Relaxed surfaces of AgIn7Y8O24 (P-1)

Miller indices refer to the conventional cell with roughly a = 15.8 Å, b = 8.2 Å, c = 7.9 Å, alpha = 90.0°, beta = 93.2°, gamma = 90.0°. A slab's termination, or an adsorbate's site, needn't be the most stable one. Unless it was free, the lattice is the bulk crystal's, which may come from another functional.

A (01-1) slab (4 Ag, 28 In, 96 O and 32 Y atoms), relaxed in r2SCAN with the first 63 atoms held:
160
Lattice="11.4827 0 0 -0.549 15.8122 0 0 0 26.4685" pbc="T T F"
O 1.791 4.254 11.086
O 11.225 1.942 11.177
Y 2.582 2.148 11.533
Y 2.59 6.273 11.627
O 6.173 9.93 11.612
O 6.472 2.002 11.65
Y 2.285 10.061 11.712
In -0.349 11.828 11.707
In 5.355 11.891 11.722
Y 2.198 14.195 11.697
Ag 0 0 11.803
In 5.741 0 11.803
In -0.274 7.906 11.803
In 5.467 7.906 11.803
Y 8.736 1.617 11.908
In 5.579 3.921 11.883
In 11.283 3.984 11.899
Y 8.649 5.752 11.894
O 4.761 5.882 11.993
Y 8.343 9.539 11.978
O 4.462 13.811 11.955
Y 8.352 13.664 12.072
O -0.291 13.87 12.428
O 9.142 11.558 12.519
O 10.933 5.951 12.644
O 9.165 3.683 12.709
O 7.434 7.393 12.718
O 7.057 15.374 12.72
O 1.731 0.453 12.766
O 1.5 8.338 12.979
O 3.756 11.007 13.032
O 3.87 3.092 13.085
O 9.931 8.681 13.384
O 0.693 11.27 13.516
O 6.426 12.34 13.536
O 9.985 0.958 13.642
O 0.672 3.485 13.765
O 6.366 4.266 13.831
O 4.833 8.154 13.79
O 4.794 0.212 13.852
O 2.695 5.92 13.914
O 2.329 13.747 13.933
O 8.981 13.774 14.343
O 7.515 9.791 14.409
Y 4.985 13.879 14.362
Y 5.089 6.035 14.479
Y 5.326 10.122 14.468
In 8.21 11.797 14.645
Y 5.292 2.211 14.685
In 8.252 3.801 14.694
In 2.541 3.868 14.667
Ag 2.489 7.799 14.669
In 8.231 7.799 14.669
In 2.438 11.73 14.672
Y -0.313 13.388 14.653
In 2.215 15.705 14.669
In 7.956 15.705 14.669
Y 11.135 5.476 14.87
O 8.946 5.807 14.93
Y -0.11 9.563 14.86
Y -0.006 1.719 14.977
O 7.48 1.824 14.995
O 2.65 1.851 15.405
O 4.437 1.106 7.838
O 4.359 8.717 7.917
O 0.551 12.183 7.939
O 6.402 11.707 8.019
O 6.457 3.881 8.131
O 10.305 8.339 8.142
O 10.774 0.379 8.184
O 0.589 4.387 8.197
O 8.7 6.048 8.213
O 8.629 13.866 8.2
O 3.38 13.856 8.588
Y 10.898 13.966 8.577
In 3.065 0.075 8.846
Ag 8.393 7.995 8.808
Y 10.882 6.218 8.912
Y -0.326 10.251 8.884
In 2.392 12.041 8.945
Y 5.461 13.493 8.924
In 8.28 15.79 8.926
Y 11.241 2.341 8.974
In 2.476 4.082 9.028
In 8.296 4.126 9.036
In 2.782 8.066 8.97
Y 5.682 9.851 9.043
In 8.178 12.001 9.025
Y 5.794 1.969 9.104
Y 5.588 5.649 9.124
O 3.412 5.971 9.114
O 1.836 9.948 9.17
O 1.933 2.005 9.296
O 8.703 2.076 9.438
O 6.215 15.605 9.501
O 6.472 7.667 9.636
O 8.296 9.914 9.553
O 10.127 12.207 9.834
O 1.002 14.818 9.806
O 4.346 11.513 9.855
O 4.388 3.488 10.063
O 10.118 4.439 10.121
O 1.065 7.163 10.134
O 7.071 4.865 10.649
O 6.952 12.84 10.594
O 9.571 7.311 10.712
O 3.893 0.413 10.856
O 9.171 15.397 10.908
O 3.573 8.338 10.96
O -0.123 9.86 11.047
O 1.685 12.169 10.989
O 2.345 9.707 15.349
O 0.201 15.379 15.432
O 0.238 7.434 15.499
O 10.088 11.372 15.481
O 4.324 12.099 15.518
O 10.049 3.33 15.725
O 4.325 4.294 15.724
O 6.534 14.557 15.691
O 6.616 6.876 15.824
O 3.542 7.293 16.342
O 1.184 4.566 16.375
O 1.099 12.545 16.356
O 9.246 8.266 16.536
O 3.254 15.183 16.502
O 9.506 0.193 16.648
O 5.333 9.639 16.894
O 7.2 11.884 16.856
O 5.261 1.755 17.021
O 7.218 4.055 17.103
O 0.341 9.761 17.225
O 0.556 1.771 17.287
Y 8.225 6.079 17.313
Y 8.148 1.901 17.411
In 5.456 7.601 17.447
In 5.12 11.719 17.427
Y 7.776 14.085 17.424
In 11.175 7.696 17.505
Y 2.48 9.373 17.511
In 10.758 11.626 17.496
In 10.926 15.49 17.485
Ag 4.969 15.587 17.502
Y 2.746 1.475 17.591
In 11.005 3.661 17.627
In 5.192 3.893 17.639
Y 7.968 9.719 17.579
O 9.987 13.616 17.625
Y 2.622 5.647 17.692
O 10.359 5.753 17.705
Y 2.5 13.531 17.787
O 3.196 11.339 18.218
O 4.826 13.683 18.175
O 3.254 3.461 18.345
O 4.748 5.866 18.303
O 7.289 0.036 18.351
O 1.599 7.466 18.382
O 7.28 7.772 18.424
O 1.305 15.257 18.429
O 9.532 2.782 18.666
O 9.409 10.667 18.66

A (01-1) slab (4 Ag, 28 In, 96 O and 32 Y atoms), relaxed in r2SCAN with the first 66 atoms held:
160
Lattice="11.4827 0 0 -0.549 15.8122 0 0 0 26.6349" pbc="T T F"
Y 8.109 1.934 11.401
O 0.517 1.788 11.518
Y 8.118 6.06 11.495
O 0.218 9.716 11.48
Y 7.813 9.847 11.579
In 5.178 11.614 11.574
In 10.883 11.678 11.59
Y 7.726 13.982 11.565
In 5.253 7.692 11.67
In 10.995 7.692 11.67
Ag 4.979 15.598 11.67
In 10.72 15.598 11.67
Y 2.781 1.403 11.776
In 11.107 3.707 11.751
In 5.328 3.77 11.766
Y 2.694 5.538 11.761
Y 2.389 9.325 11.846
O 9.99 13.597 11.823
O 10.289 5.668 11.861
Y 2.397 13.45 11.94
O 5.237 13.656 12.296
O 3.187 11.345 12.387
O 4.978 5.737 12.512
O 7.259 0.239 12.633
O 3.21 3.469 12.576
O 1.479 7.179 12.586
O 1.102 15.16 12.588
O 7.028 8.124 12.847
O 9.284 10.793 12.9
O 9.397 2.878 12.953
O 3.976 8.468 13.251
O 6.221 11.056 13.384
O 0.471 12.126 13.404
O 4.03 0.744 13.51
O 6.2 3.271 13.633
O 0.411 4.052 13.698
O 10.36 7.94 13.657
O 9.773 15.81 13.719
O 8.223 5.706 13.782
O 7.856 13.533 13.801
O 3.026 13.56 14.211
Y 10.513 13.665 14.23
Y 10.617 5.821 14.347
O 1.56 9.577 14.277
Y 10.854 9.908 14.336
In 8.069 3.655 14.535
In 2.276 7.585 14.537
Ag 8.017 7.585 14.537
In 7.966 11.516 14.539
In 2.255 11.584 14.513
Y 5.215 13.174 14.521
In 2.001 15.491 14.537
In 7.743 15.491 14.537
Y 10.82 1.997 14.553
In 2.297 3.587 14.562
Y 5.18 5.262 14.738
Y 5.418 9.349 14.728
Y 5.522 1.506 14.844
O 2.992 5.593 14.797
O 1.525 1.61 14.863
O 8.178 1.637 15.273
O 7.811 9.465 15.293
O 5.674 7.23 15.417
O 4.141 11.119 15.376
O 9.835 11.899 15.442
O 5.712 15.173 15.355
O 10.01 0.981 7.698
O 6.252 11.99 7.746
O 2.973 5.758 7.936
O 5.902 7.953 7.893
O 0.562 11.417 7.856
O 0.516 3.699 7.993
O 6.132 4.083 7.992
O 4.871 0.131 8.053
O 2.699 13.632 8.07
Y 5.01 13.739 8.407
O 9.082 13.718 8.362
Y 5.05 5.933 8.617
Y 5.574 10.028 8.611
Ag 2.349 7.636 8.719
Y -0.328 13.285 8.723
In 8.127 15.7 8.694
In 2.385 3.963 8.844
O 8.815 5.831 8.782
In 8.058 11.984 8.834
In 2.374 15.578 8.787
Y 5.285 2.108 8.854
In 7.987 3.844 8.885
In 7.801 7.725 8.876
In 2.344 11.746 8.902
Y 11.397 1.787 8.961
O 7.747 9.829 8.954
Y 10.993 5.36 9.065
O 7.477 1.77 9.165
Y -0.06 9.727 9.152
O 2.765 1.881 9.252
O 0.315 15.402 9.33
O -0.003 7.507 9.412
O 2.199 9.696 9.495
O 4.306 11.942 9.625
O 6.634 14.541 9.593
O 10.011 11.387 9.676
O 9.929 3.373 9.88
O 4.2 4.233 9.987
O 6.47 6.707 10.216
O 1.049 12.578 10.439
O 1.135 4.688 10.49
O 3.53 7.246 10.547
O 9.439 0.218 10.711
O 8.99 8.083 10.742
O 5.573 9.638 10.8
O 7.25 11.965 10.828
O 3.22 15.179 10.768
O 7.311 4.018 10.955
O 5.275 1.709 11.057
O 9.888 3.998 15.527
O 0.573 14.363 15.541
O 4.116 3.119 15.564
O 0.625 6.723 15.701
O 9.089 6.981 16.109
O 6.73 4.392 16.25
O 6.617 12.334 16.19
O 8.797 14.958 16.344
O 3.269 8.068 16.38
O 3.001 15.798 16.507
O 11.11 9.52 16.618
O 1.289 11.742 16.657
O 10.806 1.516 16.874
O 1.291 3.785 16.885
O 6.068 1.575 17.159
Y 2.153 5.867 17.172
O 5.757 9.538 17.196
Y 2.183 1.666 17.256
In 10.666 11.479 17.311
Y 1.82 13.863 17.295
In 5.115 7.467 17.415
Y 1.956 9.508 17.373
In 4.776 11.419 17.385
In 4.966 15.288 17.384
Ag 10.503 15.359 17.368
Y 8.257 1.257 17.464
In 5.055 3.483 17.474
In 10.725 3.613 17.46
O 4.303 5.512 17.54
In 10.903 7.497 17.492
O 4.034 13.413 17.494
Y 8.212 5.465 17.609
Y 7.968 9.156 17.578
Y 8.041 13.312 17.629
O 10.392 13.463 18.032
O 10.397 5.54 18.064
O 8.715 11.201 18.067
O 8.769 3.222 18.189
O 6.975 7.14 18.234
O 0.787 15.636 18.218
O 1.359 7.591 18.283
O 6.838 15.049 18.296
O 3.589 2.566 18.52
O 3.325 10.572 18.534
O 9.474 8.237 18.768

A (011) slab (4 Ag, 28 In, 96 O and 32 Y atoms), relaxed in r2SCAN with the first 63 atoms held:
160
Lattice="11.4829 0 0 0.5686 15.8115 0 0 0 26.6054" pbc="T T F"
O 6.95 12.225 11.194
O 9.097 10.015 11.253
Y 5.973 2.25 11.684
Y 6.079 10.169 11.669
Y 6.244 14.301 11.725
In 8.617 4.016 11.792
In 2.906 4.082 11.823
Y 6.033 6.373 11.839
O 2.356 9.921 11.797
In 2.764 0.104 11.908
In 8.505 0.104 11.908
O 2.098 2.09 11.891
Ag 3.048 8.009 11.908
In 8.79 8.009 11.908
O 3.999 13.929 11.926
O 3.74 6.098 12.02
Y 11.546 9.646 11.978
In 3.19 11.937 11.993
In 8.962 12.002 12.025
Y 11.336 1.717 12.092
Y 11.501 5.85 12.148
Y 11.606 13.769 12.133
O 10.629 3.794 12.623
O 8.482 6.003 12.564
O 6.886 8.456 12.793
O 6.605 0.472 12.893
O 1.377 7.496 12.943
O 11.11 11.654 12.866
O 9.366 13.938 12.852
O 1.449 15.387 12.994
O 4.506 3.201 13.062
O 4.85 11.109 13.222
O 9.626 1.077 13.384
O 7.556 3.45 13.597
O 1.834 4.519 13.627
O 10.17 8.783 13.587
O 3.668 0.319 13.916
O 8.153 11.501 13.925
O 2.373 12.285 13.908
O 5.734 5.917 14.008
O 6.056 13.844 13.982
O 4.027 8.248 14.227
Y 3.269 6.147 14.436
Y 2.928 2.327 14.514
O 10.843 5.993 14.465
O 0.688 1.927 14.561
Y 3.674 13.98 14.6
In 11.528 3.989 14.718
Y 8.611 5.592 14.736
Ag 0 0 14.775
In 5.741 0 14.775
In 5.801 3.924 14.752
In 0.284 7.906 14.775
In 6.026 7.906 14.775
Y 3.441 10.22 14.814
In 0.523 11.822 14.833
In 6.25 11.887 14.798
Y 8.377 1.831 14.951
Y 9.123 13.484 15.036
O 11.364 13.885 14.989
Y 8.782 9.664 15.114
O 1.208 9.818 15.085
O 8.024 7.564 15.323
O 4.288 0.749 7.911
O 4.59 9.205 7.897
O 7.761 4.356 8.06
O 11.126 5.93 8.248
O 8.225 12.235 8.241
O 9.294 0.424 8.272
O 2.036 3.715 8.261
O 9.548 8.313 8.275
O 11.492 13.949 8.322
O 2.403 11.865 8.361
Y 8.926 6.105 8.735
O 5.007 6.092 8.783
Y 9.301 14.086 8.833
In 11.495 7.915 8.949
Ag 5.784 0.098 8.964
Y 8.667 2.38 8.968
In 5.94 4.218 9.034
Y 2.866 5.671 8.992
In 5.856 8.092 8.97
In 11.256 0.095 9.069
In 0.172 4.103 9.133
O 2.06 7.779 9.053
Y 3.103 9.873 9.14
Y 9.089 10.269 9.088
In 6.346 12.008 9.129
Y 3.054 1.877 9.214
O 6.401 2.06 9.174
In 0.511 12.13 9.198
O 5.516 13.958 9.177
Y 3.325 13.607 9.362
O 6.891 9.967 9.474
O 11.519 10.102 9.592
O 11.166 2.147 9.691
O 2.415 15.707 9.678
O 4.067 3.708 10.041
O 9.685 4.479 10.012
O 7.438 7.175 10.12
O 4.418 11.504 10.206
O 10.161 12.643 10.339
O 7.846 15.068 10.265
O 1.401 5.073 10.652
O 1.679 12.897 10.837
O 4.49 0.71 10.928
O 4.709 8.484 10.854
O 6.605 4.398 11.046
O 10.719 7.587 10.989
O 10.993 15.558 10.992
O 8.295 2.056 11.072
O 5.916 1.978 15.504
O 6.296 9.882 15.528
O 9.655 3.589 15.575
O 3.88 4.288 15.568
O 8.299 15.481 15.556
O 4.442 12.288 15.832
O 1.8 6.922 15.899
O 10.217 11.381 15.879
O 2.345 14.67 16.065
O 10.388 0.525 16.432
O 7.233 4.735 16.433
O 10.606 8.327 16.608
O 7.571 12.629 16.555
O 0.996 4.092 16.717
O 5.318 15.425 16.666
O 5.006 7.304 16.787
O 2.825 1.879 17.032
O 3.669 9.76 17.118
O 1.541 11.991 17.165
Y 0.329 1.944 17.439
O 7.956 1.972 17.394
O 8.289 9.739 17.42
Y 0.633 14.075 17.356
In 3.121 3.96 17.501
In 3.052 7.759 17.485
In 9.028 3.858 17.583
Y 0.49 6.194 17.636
Y 0.391 9.997 17.573
O 9.911 13.842 17.568
In 3.381 15.589 17.621
In 9.055 15.727 17.579
Y 5.778 1.624 17.655
Ag 8.943 7.799 17.697
Y 6.089 9.47 17.688
In 3.61 11.861 17.748
O 9.715 5.898 17.79
In 9.158 11.765 17.752
Y 5.991 5.715 17.863
Y 6.124 13.7 17.94
O 5.099 3.647 18.277
O 2.739 5.8 18.334
O 0.89 0.016 18.415
O 1.252 8.172 18.413
O 5.6 11.453 18.45
O 3.997 13.797 18.532
O 10.498 2.993 18.648
O 7.14 7.459 18.557
O 7.246 15.497 18.59
O 10.612 11.021 18.876

A (210) slab (4 Ag, 28 In, 96 O and 32 Y atoms), relaxed in r2SCAN with the first 63 atoms held:
160
Lattice="7.9671 0 0 0.805 22.8637 0 0 0 26.4883" pbc="T T F"
O 7.109 22.329 11.102
O 6.567 4.312 11.466
Y 7.27 19.662 11.476
Y 3.039 8.079 11.607
Y 6.899 8.339 11.555
In 0.542 5.152 11.67
In 4.629 5.161 11.7
O 2.593 5.86 11.655
Y 3.477 19.704 11.698
Y 6.1 2.117 11.847
Ag 0.805 10.91 11.773
In 4.789 10.91 11.773
In 4.949 16.66 11.845
In 1.208 22.342 11.773
Ag 5.191 22.342 11.773
Y 6.539 13.741 11.939
O 6.985 15.961 11.89
In 1.068 16.669 11.875
Y 2.679 13.482 11.991
Y 2.308 2.159 12.069
O 3.01 17.509 12.079
O 3.274 22.356 12.443
O 0.172 1.497 12.549
O 2.687 10.999 12.534
O 0.546 13.303 12.641
O 4.088 3.359 12.695
O 4.445 14.783 12.716
O 5.542 20.574 12.719
O 5.187 9.148 12.832
O 7.717 6.752 12.935
O 8.16 18.435 13.123
O 1.14 4.041 13.394
O 8.091 9.801 13.365
O 5.601 12.184 13.389
O 5.37 0.923 13.599
O 4.771 6.089 13.742
O 8.708 21.615 13.738
O 2.59 7.885 13.799
O 1.333 15.901 13.859
O 5.248 17.626 13.853
O 3.022 19.683 13.969
Y 2.625 5.434 14.266
O 2.349 1.581 14.445
O 2.823 13.117 14.442
Y 7.233 16.845 14.491
Y 3.085 17.137 14.521
In 0.403 2.467 14.63
In 4.386 2.467 14.63
Y 6.717 5.523 14.578
In 0.629 8.079 14.578
In 4.526 8.124 14.605
In 0.805 13.899 14.63
In 4.789 13.899 14.63
Y 6.492 10.661 14.739
In 0.982 19.718 14.682
In 5.052 19.673 14.655
Y 2.861 22.275 14.682
O 6.424 3.353 14.816
Y 2.345 10.953 14.769
O 6.755 14.68 14.818
Y 6.953 22.364 14.995
O 6.556 8.115 15.291
O 8.244 11.896 15.402
O 5.678 6.366 7.794
O 6.032 17.854 7.771
O 1.445 21.408 7.917
O 0.515 4.168 8.016
O 4.742 0.089 8.149
O 1.138 10.12 8.148
O 2.5 1.767 8.15
O 5.187 11.664 8.157
O 0.792 15.71 8.162
O 2.854 13.341 8.289
O 3.012 18.529 8.646
Y 3.294 22.425 8.568
O 2.766 7.253 8.792
Y 2.994 11.114 8.794
In 5.132 19.299 8.814
In 4.434 2.061 8.884
Y 6.581 4.904 8.924
In 4.854 7.83 8.888
In 0.855 8.162 8.948
Y 7.12 10.978 8.917
In 4.882 13.598 8.942
Y 7.502 22.383 8.877
In 0.677 2.344 8.985
Y 2.682 16.474 8.989
In 1.258 19.62 8.959
Y 2.271 5.088 9.059
In 1.03 13.897 9.133
Y 6.919 16.58 9.095
O 6.749 8.833 9.186
O 7.137 20.22 9.233
O 6.549 2.085 9.37
O 4.331 4.137 9.45
O 4.775 15.639 9.513
O 6.985 13.567 9.59
O 0.246 6.209 9.791
O 4.121 20.814 9.803
O 0.843 0.402 9.903
O 4 9.621 10.105
O 8.544 17.805 10.083
O 1.486 12.062 10.233
O 1.51 3.522 10.556
O 1.959 15.117 10.681
O 4.434 12.719 10.812
O 5.474 18.397 10.786
O 4.068 1.267 10.889
O 5.113 7.037 10.863
O 1.087 8.641 10.964
O 1.444 20.348 11.039
O 6.867 10.853 11.084
O 4.312 10.136 15.362
O 6.979 19.724 15.418
O 4.793 21.648 15.44
O 0.885 6.174 15.467
O 3.349 3.969 15.661
O 7.699 0.868 15.782
O 3.87 15.469 15.789
O 1.641 18.1 15.774
O 1.451 9.37 16.234
O 1.818 21.056 16.438
O 4.113 7.194 16.494
O 5.097 12.811 16.513
O 4.53 18.491 16.47
O 4.686 1.414 16.569
O 1.035 14.817 16.825
O 6.378 5.558 16.917
O 6.81 16.733 16.921
O 0.666 3.465 16.963
O 6.603 10.202 17.094
Y 6.453 2.633 17.344
O 2.604 11.8 17.316
Y 3.076 13.991 17.341
Y 2.793 2.686 17.377
In 0.552 5.49 17.448
In 4.558 10.902 17.375
In 0.52 11.172 17.403
Y 6.764 14.135 17.365
In 4.672 16.641 17.416
O 6.968 21.722 17.352
Ag 4.403 5.43 17.46
Y 6.208 8.048 17.489
In 4.874 22.34 17.522
Ag 0.786 16.799 17.614
Y 2.656 19.284 17.58
Y 6.525 19.574 17.552
In 1.016 22.721 17.623
O 2.276 0.545 17.692
Y 2.46 8.016 17.748
O 2.538 5.765 18.174
O 8.217 7.438 18.195
O 2.724 17.036 18.22
O 4.604 3.644 18.285
O 8.455 18.708 18.29
O 4.514 20.433 18.314
O 4.259 9.121 18.397
O 4.867 14.839 18.365
O 7.706 12.672 18.477
O 7.259 1.301 18.685

A (2-10) slab (4 Ag, 28 In, 96 O and 32 Y atoms), relaxed in r2SCAN with the first 62 atoms held:
160
Lattice="7.9671 0 0 0.8056 22.8834 0 0 0 26.5769" pbc="T T F"
O 8.513 15.926 11.36
Y 6.1 5.266 11.642
O 2.59 9.034 11.605
Y 2.679 16.567 11.569
Y 2.308 5.042 11.674
O 6.556 7.534 11.767
In 0.629 8.247 11.764
In 4.526 8.218 11.808
Y 6.539 16.607 11.83
In 0.403 2.47 11.865
In 4.386 2.47 11.865
Y 3.039 11.216 11.899
In 0.805 13.911 11.865
In 4.789 13.911 11.865
In 5.052 19.604 11.922
In 0.982 19.576 11.966
O 3.022 20.289 11.963
O 6.988 18.788 12.125
Y 3.478 22.557 12.087
Y 7.27 22.781 12.056
Y 6.899 11.256 12.161
O 1.064 11.897 12.37
O 6.755 13.688 12.637
O 0.633 0.347 12.739
O 6.424 2.244 12.742
O 4.088 4.362 12.844
O 4.445 15.783 12.836
O 5.187 9.942 12.911
O 5.542 21.497 12.91
O 1.418 6.632 12.974
O 1.861 17.874 13.217
O 3.403 1.37 13.36
O 1.14 3.633 13.493
O 8.091 9.381 13.539
O 3.977 12.593 13.521
O 4.33 7.324 13.816
O 6.567 5.546 13.853
O 1.334 14.591 13.901
O 4.807 18.65 13.916
O 0.741 20.433 13.904
O 6.985 16.555 14.049
Y 6.492 7.969 14.335
Y 2.861 19.459 14.52
Y 2.345 7.925 14.625
Y 6.953 19.143 14.594
O 6.303 0.15 14.737
In 0.542 5.304 14.682
In 4.629 5.274 14.69
Ag 0.805 10.921 14.72
In 4.789 10.921 14.72
O 6.891 11.685 14.666
O 3.274 21.692 14.703
In 1.208 22.362 14.72
Ag 5.192 22.362 14.72
Y 2.625 2.699 14.845
O 2.687 10.156 14.774
Y 7.233 13.916 14.814
In 1.068 16.537 14.758
In 4.949 16.567 14.75
Y 6.717 2.383 14.92
Y 3.085 13.873 15.105
O 2.593 5.287 15.39
O 3.732 6.67 7.87
O 4.174 18.373 7.874
O 8.461 14.998 8.043
O 4.06 1.614 8.201
O 0.133 3.16 8.193
O 0.843 9.038 8.303
O 6.707 11.561 8.253
O 4.437 13.279 8.278
O 1.256 20.45 8.311
O 7.099 22.764 8.322
Y 6.659 13.789 8.706
Y 6.215 2.14 8.788
Y 2.173 2.339 8.947
Ag 4.425 5.189 8.911
In 0.342 5.063 9.049
O 6.385 5.99 9.046
In 4.741 11.266 8.989
Y 2.426 13.848 8.991
Ag 0.875 16.727 8.978
In 4.861 16.845 8.98
O 6.954 17.513 8.982
In 0.584 10.955 9.109
In 5.118 22.568 9.055
O 2.472 4.543 9.179
Y 2.723 8.042 9.152
Y 6.888 8.201 9.205
O 2.791 16.062 9.231
Y 3.142 19.561 9.195
Y 7.362 19.645 9.158
In 0.984 22.309 9.208
O 4.806 9.144 9.482
O 2.631 11.408 9.534
O 5.248 20.539 9.732
O 3.005 22.693 9.659
O 8.337 13 9.889
O 0.901 6.949 9.979
O 1.4 18.41 10.136
O 5.233 3.647 10.175
O 5.651 15.225 10.152
O 7.596 1.229 10.286
O 7.605 9.808 10.652
O 4.414 17.906 10.82
O 8.045 21.115 10.797
O 4.674 0.565 10.944
O 3.882 6.48 10.89
O 5.119 12 10.956
O 2.367 2.604 11.066
O 8.054 4.432 11.065
O 2.826 14.11 11.144
O 0.826 1.398 15.502
O 4.789 3.253 15.457
O 5.258 14.585 15.521
O 3.014 16.471 15.511
O 0.281 7.25 15.564
O 8.515 18.274 15.837
O 5.713 9.329 15.855
O 1.421 12.45 15.883
O 6.272 20.586 15.971
O 7.699 3.959 16.299
O 4.007 0.564 16.437
O 5.099 6.211 16.518
O 4.387 12.057 16.49
O 8.171 15.21 16.539
O 5.47 17.65 16.582
O 3.218 19.597 16.949
O 1.023 21.427 16.858
O 2.79 7.828 16.992
O 2.541 3.137 17.197
Y 6.883 22.273 17.253
O 6.49 1.607 17.407
O 3.017 14.481 17.382
Y 3.239 22.112 17.399
In 0.649 2.187 17.495
In 4.563 2.501 17.477
Y 2.956 5.34 17.54
In 4.843 8.144 17.454
O 0.545 9.872 17.508
Y 2.674 10.824 17.527
Y 6.492 10.786 17.476
In 5.331 19.562 17.544
In 0.641 7.827 17.634
In 5.091 13.891 17.583
In 1.143 19.318 17.573
In 1.001 13.608 17.733
Y 3.44 16.623 17.657
Y 6.69 5.336 17.828
O 6.909 12.894 17.754
Y 7.233 16.842 17.801
O 0.969 5.85 18.268
O 6.62 7.486 18.337
O 4.622 9.997 18.357
O 1.543 17.378 18.367
O 7.178 19.012 18.401
O 5.14 21.475 18.363
O 1.496 0.694 18.534
O 4.862 4.283 18.481
O 5.432 15.728 18.506
O 1.938 12.233 18.829
